Relaxed point defects in CdZnSi2P4 (I-4)

Each is one defect in a periodic cell, named by the atoms that it adds and removes. Nearby atoms may have rearranged, and its site needn't be the most stable one. Unless it was free, the lattice is the bulk crystal's, which may come from another functional.

Fe in place of one Si atom (Cd6FeP24Si11Zn6, charge -2, atomic moments summing to 3.4 μB), loosely relaxed in r2SCAN:
48
Lattice="2.7633 -8.29 -5.2562 2.7633 8.29 -5.2562 8.29 -2.7633 5.2562" pbc="T T T"
Cd 5.53 -0.002 -10.498
Zn 5.558 -2.809 -7.923
Si 8.29 -0.027 -7.881
Zn 5.498 2.76 -7.835
P 4.207 -4.335 -6.616
P 6.867 -1.264 -6.646
P 4.217 1.165 -6.59
Cd 2.768 -2.765 -5.251
Cd 8.336 -2.823 -5.267
Si 5.597 -0.043 -5.259
Si 5.496 -5.594 -5.246
Cd 8.237 2.723 -5.231
Cd 2.806 2.808 -5.243
P 6.707 -4.225 -3.891
P 4.327 -1.32 -3.891
P 9.869 -1.329 -3.88
P 6.72 1.256 -3.883
P 4.35 4.249 -3.914
P 4.284 -6.849 -3.825
P 12.295 -4.221 -3.845
Zn 8.293 -5.529 -2.652
Zn 8.288 0.003 -2.671
Si 5.517 -2.774 -2.633
Si 11.08 -2.768 -2.626
Zn 2.768 0.033 -2.617
Fe 5.526 2.762 -2.633
Si 11.031 2.771 -2.64
Zn 8.274 5.523 -2.589
P 9.624 -9.482 -1.377
P 6.978 -7.091 -1.375
P 9.608 -3.961 -1.377
P 4.063 -3.948 -1.361
P 6.968 -1.559 -1.377
P 1.428 -1.526 -1.423
P 4.026 1.571 -1.366
P 9.609 1.56 -1.38
P 7.025 3.952 -1.368
Si 8.294 -8.295 -0.005
Si 8.279 -2.758 -0.009
Si 2.71 -2.73 -0.018
Cd 5.495 0.043 -0.031
Si 8.319 2.814 -0.006
P 9.493 -1.426 1.345
P 7.104 1.459 1.346
P 9.49 -6.971 1.377
P 7.068 -4.078 1.35
P 3.971 -1.438 1.359
Si 8.297 0.016 2.611

Fe in place of one Si atom (Cd6FeP24Si11Zn6, atomic moments summing to 3.5 μB), loosely relaxed in r2SCAN:
48
Lattice="2.7633 -8.29 -5.2562 2.7633 8.29 -5.2562 8.29 -2.7633 5.2562" pbc="T T T"
Cd 5.526 0 -10.502
Zn 5.535 -2.806 -7.88
Si 8.283 -0.011 -7.88
Zn 5.509 2.763 -7.854
P 4.209 -4.337 -6.615
P 6.864 -1.247 -6.633
P 4.212 1.185 -6.611
Cd 8.32 -2.814 -5.267
Si 5.548 -0.034 -5.263
Cd 8.284 2.756 -5.263
Si 5.495 -5.562 -5.222
Cd 2.758 -2.764 -5.247
P 6.728 -4.225 -3.888
P 12.293 -4.215 -3.851
P 4.319 -1.321 -3.887
P 9.869 -1.342 -3.9
P 6.726 1.297 -3.905
P 4.34 4.211 -3.927
P 4.288 -6.852 -3.843
Zn 8.29 -5.527 -2.635
Si 5.527 -2.769 -2.644
Si 11.069 -2.776 -2.616
Zn 2.762 -0.002 -2.611
Zn 8.306 -0.009 -2.642
Fe 5.528 2.762 -2.619
P 9.62 -9.483 -1.367
P 6.978 -7.093 -1.376
P 4.08 -3.961 -1.379
P 9.606 -3.968 -1.372
P 6.968 -1.555 -1.383
P 1.43 -1.547 -1.389
P 4.014 1.589 -1.384
P 9.596 1.576 -1.384
P 7.054 3.947 -1.405
Si 8.293 -8.289 -0.005
Si 8.288 -2.758 -0.006
Si 2.756 -2.747 -0.023
Cd 5.512 0.025 -0.031
Cd 11.043 -0.005 -0.008
Si 8.316 2.788 0.029
P 9.49 -6.977 1.382
P 7.07 -4.066 1.358
P 3.966 -1.429 1.357
P 9.493 -1.44 1.371
P 7.086 1.452 1.356
Si 8.281 -5.516 2.611
Zn 5.536 -2.726 2.641
Si 8.288 0.008 2.623

Fe in place of one Si atom (Cd6FeP24Si11Zn6, charge +2, atomic moments summing to 2.1 μB), relaxed in r2SCAN:
48
Lattice="2.7633 -8.29 -5.2562 2.7633 8.29 -5.2562 8.29 -2.7633 5.2562" pbc="T T T"
Zn 5.483 -2.808 -7.925
P 6.786 -1.168 -6.662
P 4.249 1.167 -6.686
P 4.22 -4.307 -6.603
Cd 2.77 -8.291 -5.252
Cd 8.251 -2.76 -5.258
Cd 2.771 -2.729 -5.258
Fe 5.502 -0.013 -5.276
Cd 2.78 2.748 -5.26
Si 5.521 -5.527 -5.247
Cd 8.296 2.72 -5.246
P 4.32 -6.847 -3.88
P 6.733 -4.21 -3.873
P 12.249 -4.22 -3.91
P 4.41 -1.271 -3.85
P 9.847 -1.313 -3.927
P 6.642 1.253 -3.872
P 4.32 4.201 -3.897
Zn 2.784 -5.49 -2.662
Si 11.035 -2.787 -2.664
Si 5.544 -8.274 -2.641
Zn 8.307 -5.528 -2.631
Si 5.563 -2.796 -2.568
Zn 2.726 0.019 -2.595
Zn 8.327 -0.033 -2.627
Si 5.495 2.781 -2.59
P 9.621 -9.508 -1.38
P 6.98 -7.081 -1.371
P 9.61 -3.961 -1.369
P 1.441 -1.562 -1.379
P 6.985 -1.544 -1.362
P 4.072 1.544 -1.357
P 9.605 1.547 -1.392
P 6.974 3.976 -1.375
P 4.072 -3.985 -1.342
Si 8.311 -8.296 -0.026
Si 8.296 -2.76 0.002
Si 2.757 -2.747 0.002
Cd 5.53 -0.003 0.018
Si 8.273 2.743 0.001
P 9.503 -6.964 1.365
P 7.077 -4.081 1.364
P 3.967 -1.448 1.382
P 9.507 -1.448 1.369
P 7.091 1.434 1.383
Si 8.287 -5.529 2.617
Zn 5.529 -2.756 2.632
Si 8.301 0.002 2.642

Fe in place of one Si atom (Cd6FeP24Si11Zn6, charge -4, atomic moments summing to 2.4 μB), relaxed in r2SCAN:
48
Lattice="2.7633 -8.29 -5.2562 2.7633 8.29 -5.2562 8.29 -2.7633 5.2562" pbc="T T T"
Cd 5.536 0.002 -10.493
Zn 5.593 -2.813 -7.955
Si 8.306 -0.031 -7.882
Zn 5.481 2.763 -7.844
P 4.228 -4.341 -6.614
P 6.878 -1.272 -6.639
P 4.218 1.167 -6.578
Cd 2.784 -2.766 -5.253
Cd 8.344 -2.843 -5.261
Si 5.621 -0.025 -5.253
Cd 2.793 2.827 -5.267
Si 5.443 5.544 -5.266
Si 5.505 -5.638 -5.245
Cd 8.237 2.731 -5.248
P 6.701 -4.247 -3.885
P 4.334 -1.299 -3.883
P 9.877 -1.328 -3.865
P 6.712 1.296 -3.89
P 4.35 4.211 -3.915
P 4.278 -6.843 -3.786
P 12.295 -4.222 -3.833
Zn 8.31 -5.534 -2.677
Zn 8.246 0.001 -2.716
Si 5.505 -2.784 -2.642
Si 11.086 -2.77 -2.616
Zn 2.779 0.055 -2.621
Fe 5.524 2.761 -2.626
Si 11.025 2.783 -2.626
Zn 8.268 5.498 -2.587
P 9.626 -9.488 -1.373
P 7.005 -7.093 -1.376
P 9.602 -3.963 -1.365
P 4.046 -3.936 -1.357
P 6.957 -1.556 -1.377
P 1.439 -1.511 -1.429
P 4.04 1.576 -1.381
P 9.566 1.565 -1.397
P 7.006 3.949 -1.387
Si 8.312 -8.301 0.002
Si 8.266 -2.755 -0.009
Cd 5.479 0.059 -0.026
Si 8.304 2.849 -0.017
P 9.5 -1.433 1.344
P 9.486 -6.964 1.396
P 7.069 -4.07 1.369
P 3.968 -1.461 1.372
P 7.126 1.461 1.353
Si 8.301 0.005 2.614

Fe in place of one Si atom (Cd6FeP24Si11Zn6, charge -3, atomic moments summing to 2.7 μB), relaxed in r2SCAN:
48
Lattice="2.7633 -8.29 -5.2562 2.7633 8.29 -5.2562 8.29 -2.7633 5.2562" pbc="T T T"
Cd 5.53 -0.006 -10.491
Zn 5.6 -2.811 -7.965
Si 8.289 -0.045 -7.876
Zn 5.496 2.767 -7.826
P 4.235 -4.324 -6.622
P 6.874 -1.281 -6.637
P 4.223 1.172 -6.573
Si 5.498 -5.628 -5.258
Cd 2.786 -2.761 -5.253
Cd 8.349 -2.838 -5.266
Si 5.63 -0.029 -5.251
Cd 2.801 2.829 -5.253
Si 5.425 5.548 -5.267
Cd 8.225 2.722 -5.229
P 6.691 -4.231 -3.902
P 4.346 -1.311 -3.887
P 9.879 -1.327 -3.867
P 6.706 1.289 -3.879
P 4.362 4.207 -3.908
P 4.281 -6.851 -3.806
P 12.297 -4.225 -3.828
Zn 8.295 -5.525 -2.667
Zn 8.249 0.001 -2.717
Si 5.518 -2.779 -2.627
Si 11.093 -2.763 -2.616
Zn 2.771 0.057 -2.612
Fe 5.531 2.76 -2.607
Si 11.019 2.759 -2.622
Zn 8.276 5.502 -2.571
P 9.63 -9.481 -1.378
P 6.981 -7.087 -1.387
P 9.606 -3.96 -1.377
P 4.051 -3.933 -1.35
P 6.965 -1.551 -1.376
P 1.423 -1.512 -1.443
P 9.57 1.547 -1.396
P 4.039 1.572 -1.38
P 7.02 3.95 -1.375
Si 8.289 -8.296 -0.01
Si 8.271 -2.755 -0.013
Cd 5.479 0.051 -0.025
Si 8.32 2.837 -0.015
P 9.484 -1.416 1.337
P 7.121 1.462 1.345
P 9.483 -6.967 1.374
P 7.079 -4.084 1.353
P 3.959 -1.462 1.361
Si 8.307 0.028 2.624

Fe in place of one Si atom (Cd6FeP24Si11Zn6, charge -1, atomic moments summing to 4.1 μB), loosely relaxed in r2SCAN:
48
Lattice="2.7633 -8.29 -5.2562 2.7633 8.29 -5.2562 8.29 -2.7633 5.2562" pbc="T T T"
Cd 5.527 -0.001 -10.504
Zn 5.541 -2.782 -7.907
Si 8.29 -0.015 -7.886
Zn 5.508 2.76 -7.844
P 4.207 -4.324 -6.623
P 6.867 -1.249 -6.643
P 4.22 1.171 -6.598
Cd 8.319 -2.803 -5.252
Si 5.574 -0.045 -5.26
Cd 2.785 2.78 -5.252
Si 5.492 -5.569 -5.246
Cd 2.761 -2.767 -5.249
Cd 8.26 2.739 -5.241
P 6.714 -4.227 -3.89
P 12.283 -4.215 -3.857
P 4.321 -1.325 -3.888
P 9.872 -1.331 -3.883
P 6.742 1.244 -3.893
P 4.326 4.257 -3.921
P 4.289 -6.849 -3.845
Zn 8.305 -0.017 -2.653
Zn 8.292 -5.529 -2.646
Si 5.518 -2.775 -2.635
Si 11.073 -2.771 -2.621
Zn 2.757 0.01 -2.625
Fe 5.529 2.761 -2.636
Zn 8.291 5.546 -2.607
P 9.621 -9.478 -1.372
P 6.976 -7.089 -1.374
P 4.068 -3.956 -1.36
P 9.607 -3.967 -1.376
P 6.969 -1.566 -1.377
P 1.428 -1.539 -1.408
P 4.019 1.558 -1.361
P 9.61 1.559 -1.381
P 7.034 3.973 -1.365
Si 8.293 -8.289 -0.003
Si 8.286 -2.762 -0.008
Si 2.728 -2.732 -0.018
Cd 5.513 0.026 -0.022
Si 8.318 2.795 -0.003
P 9.494 -6.976 1.381
P 7.071 -4.075 1.355
P 3.971 -1.435 1.359
P 9.49 -1.432 1.357
P 7.099 1.458 1.35
Si 8.273 -5.522 2.612
Si 8.294 0.014 2.616

Fe in place of one Si atom (Cd6FeP24Si11Zn6, charge +1, atomic moments summing to 2.8 μB), loosely relaxed in r2SCAN:
48
Lattice="2.7633 -8.29 -5.2562 2.7633 8.29 -5.2562 8.29 -2.7633 5.2562" pbc="T T T"
Zn 5.504 -2.81 -7.952
P 6.753 -1.154 -6.742
P 4.253 1.132 -6.744
P 4.21 -4.304 -6.618
Si 5.528 -5.502 -5.255
Cd 8.223 -2.705 -5.294
Fe 5.515 0.005 -5.277
Cd 2.807 2.69 -5.277
Si 5.524 5.514 -5.26
Cd 2.825 -2.682 -5.247
Cd 8.246 2.68 -5.242
P 4.316 -6.834 -3.921
P 6.744 -4.183 -3.887
P 12.254 -4.222 -3.927
P 9.833 -1.29 -3.931
P 4.322 4.175 -3.911
P 4.419 -1.234 -3.795
P 6.634 1.234 -3.798
Si 5.528 -8.28 -2.684
Zn 2.765 -5.507 -2.684
Si 11.026 -2.781 -2.701
Zn 8.293 -5.517 -2.632
Si 5.561 -2.782 -2.57
Zn 2.737 0.008 -2.572
Zn 8.317 -0.013 -2.594
Si 5.504 2.775 -2.58
P 9.614 -9.489 -1.393
P 6.96 -7.088 -1.391
P 4.074 -3.988 -1.365
P 9.615 -3.959 -1.375
P 1.437 -1.578 -1.367
P 9.623 1.544 -1.367
P 6.97 3.987 -1.37
P 6.998 -1.564 -1.338
P 4.076 1.556 -1.334
Si 8.302 -8.276 -0.033
Si 8.297 -2.784 0.02
Cd 5.535 -0.008 0.02
Si 8.276 2.752 -0.008
P 9.517 -6.939 1.34
P 7.059 -4.114 1.36
P 3.969 -1.463 1.364
P 9.506 -1.456 1.382
P 7.083 1.446 1.373
Si 8.29 -5.537 2.617
Zn 5.536 -2.76 2.618
Si 8.3 0.012 2.625
Cd 8.285 -2.758 5.24

Fe in place of one Si atom (Cd6FeP24Si11Zn6, charge +4, atomic moments summing to 2 μB), relaxed in r2SCAN:
48
Lattice="2.7633 -8.29 -5.2562 2.7633 8.29 -5.2562 8.29 -2.7633 5.2562" pbc="T T T"
Zn 5.453 -2.762 -7.881
P 6.842 -1.22 -6.679
P 4.214 -4.309 -6.632
P 4.24 1.214 -6.637
Si 5.529 -5.518 -5.258
Cd 8.283 -2.772 -5.271
Si 5.532 -0.033 -5.269
Cd 8.293 2.771 -5.235
P 4.32 -6.85 -3.922
P 6.753 -4.219 -3.901
P 12.247 -4.176 -3.899
P 9.86 -1.354 -3.921
P 4.345 -1.334 -3.886
P 6.68 1.275 -3.81
P 4.376 4.231 -3.843
Zn 2.777 -5.535 -2.658
Zn 2.779 -0.049 -2.661
Fe 5.532 2.77 -2.684
Si 5.524 -8.271 -2.638
Zn 8.278 -5.54 -2.599
Si 5.553 -2.79 -2.605
Si 11.048 -2.774 -2.58
Zn 8.368 -0.032 -2.615
Si 11.053 2.756 -2.599
P 4.111 1.628 -1.471
P 6.961 3.901 -1.474
P 9.596 -9.492 -1.368
P 6.951 -7.08 -1.35
P 4.068 -3.993 -1.386
P 9.563 -3.961 -1.353
P 7.016 -1.562 -1.381
P 1.451 -1.545 -1.376
P 9.598 1.56 -1.349
Si 8.293 -8.291 0.002
Cd 11.031 -5.546 0.016
Si 2.777 -2.75 -0.039
Cd 5.558 0.004 -0.017
Cd 11.038 -0.034 0.012
Si 8.283 2.757 0.031
Si 8.287 -2.763 0.063
P 3.964 -1.432 1.346
P 9.475 -6.976 1.384
P 7.072 -4.093 1.407
P 9.502 -1.436 1.414
P 7.069 1.455 1.377
Zn 5.54 -2.697 2.594
Si 8.28 0 2.652
Cd 8.28 -2.764 5.243

Fe in place of one Si atom (Cd6FeP24Si11Zn6, charge +3, atomic moments summing to 1.5 μB), loosely relaxed in r2SCAN:
48
Lattice="2.7633 -8.29 -5.2562 2.7633 8.29 -5.2562 8.29 -2.7633 5.2562" pbc="T T T"
Zn 5.448 -2.751 -7.881
P 6.856 -1.231 -6.68
P 4.215 -4.312 -6.63
P 4.229 1.211 -6.636
Si 5.525 -5.509 -5.261
Cd 8.282 -2.758 -5.256
Si 5.536 -0.031 -5.289
Cd 8.294 2.771 -5.239
P 4.331 -6.849 -3.915
P 6.757 -4.225 -3.899
P 12.238 -4.181 -3.901
P 4.354 -1.326 -3.888
P 9.859 -1.345 -3.91
P 4.366 4.228 -3.854
P 6.685 1.271 -3.824
Zn 2.775 -5.533 -2.657
Zn 2.782 -0.049 -2.658
Fe 5.531 2.769 -2.685
Si 5.525 -8.269 -2.639
Zn 8.277 -5.533 -2.601
Si 5.559 -2.787 -2.62
Si 11.042 -2.768 -2.593
Zn 8.357 -0.031 -2.611
Si 11.057 2.75 -2.605
P 4.113 1.628 -1.457
P 6.957 3.909 -1.456
P 9.602 -9.498 -1.358
P 4.077 -3.989 -1.388
P 7.001 -1.56 -1.375
P 1.447 -1.549 -1.37
P 9.594 1.565 -1.352
P 6.953 -7.08 -1.344
P 9.583 -3.964 -1.349
Si 8.287 -8.29 -0.003
Cd 11.032 -5.535 0.016
Si 2.782 -2.752 -0.039
Si 8.287 -2.769 0.047
Cd 5.556 -0.002 -0.011
Cd 11.028 -0.035 0.002
Si 8.279 2.756 0.028
P 9.48 -6.978 1.381
P 7.076 -4.095 1.406
P 3.962 -1.436 1.354
P 9.499 -1.441 1.41
P 7.069 1.45 1.379
Zn 5.539 -2.707 2.603
Si 8.279 -0.003 2.651
Cd 8.285 -2.763 5.254
